Relaxed structures: Ta4Au

Biaxial strain was applied to Ta4Au in the (001) plane. Positive strain is tensile. Indices refer to the conventional cell of the ordered crystal (Fmmm). On the cubic axes of the simpler crystal in which Ta and Au aren't told apart, (001) is of the type {110}. The atoms and the rest of the lattice relaxed, so that the only stress is the imposed one.

Ta4Au (Fmmm), -0.8% biaxial strain in the (001) plane, relaxed in r2SCAN (VASP):
{"group": "Fmmm", "cell": {"a": 3.419, "b": 4.532, "c": 22.931}, "sites": [["Au", "4a", 0, 0, 0], ["Ta", "8i", 0, 0, 0.199], ["Ta", "8i", 0, 0, 0.4]]}

Ta4Au (Fmmm), -0.8% biaxial strain in the (001) plane, relaxed in PBEsol (VASP):
{"group": "Fmmm", "cell": {"a": 3.392, "b": 4.464, "c": 22.895}, "sites": [["Au", "4a", 0, 0, 0], ["Ta", "8i", 0, 0, 0.1991], ["Ta", "8i", 0, 0, 0.4004]]}

Ta4Au (Fmmm), +0.8% biaxial strain in the (001) plane, relaxed in r2SCAN (VASP):
{"group": "Fmmm", "cell": {"a": 3.474, "b": 4.605, "c": 22.524}, "sites": [["Au", "4a", 0, 0, 0], ["Ta", "8i", 0, 0, 0.1988], ["Ta", "8i", 0, 0, 0.3997]]}

Ta4Au (Fmmm), +0.8% biaxial strain in the (001) plane, relaxed in PBEsol (VASP):
{"group": "Fmmm", "cell": {"a": 3.447, "b": 4.536, "c": 22.467}, "sites": [["Au", "4a", 0, 0, 0], ["Ta", "8i", 0, 0, 0.1989], ["Ta", "8i", 0, 0, 0.4001]]}

Ta4Au (Fmmm), +1.6% biaxial strain in the (001) plane, relaxed in r2SCAN (VASP):
{"group": "Fmmm", "cell": {"a": 3.501, "b": 4.642, "c": 22.345}, "sites": [["Au", "4a", 0, 0, 0], ["Ta", "8i", 0, 0, 0.1987], ["Ta", "8i", 0, 0, 0.3997]]}

Ta4Au (Fmmm), +1.6% biaxial strain in the (001) plane, relaxed in PBEsol (VASP):
{"group": "Fmmm", "cell": {"a": 3.475, "b": 4.572, "c": 22.278}, "sites": [["Au", "4a", 0, 0, 0], ["Ta", "8i", 0, 0, 0.1988], ["Ta", "8i", 0, 0, 0.4]]}

Ta4Au (Fmmm), +1.6% biaxial strain in the (001) plane, other dimensions held, relaxed in r2SCAN (VASP):
{"group": "Fmmm", "cell": {"a": 3.501, "b": 4.642, "c": 22.715}, "sites": [["Au", "4a", 0, 0, 0], ["Ta", "8i", 0, 0, 0.1987], ["Ta", "8i", 0, 0, 0.3995]]}

Ta4Au (Fmmm), +1.6% biaxial strain in the (001) plane, other dimensions held, relaxed in PBEsol (VASP):
{"group": "Fmmm", "cell": {"a": 3.475, "b": 4.572, "c": 22.684}, "sites": [["Au", "4a", 0, 0, 0], ["Ta", "8i", 0, 0, 0.1988], ["Ta", "8i", 0, 0, 0.3998]]}
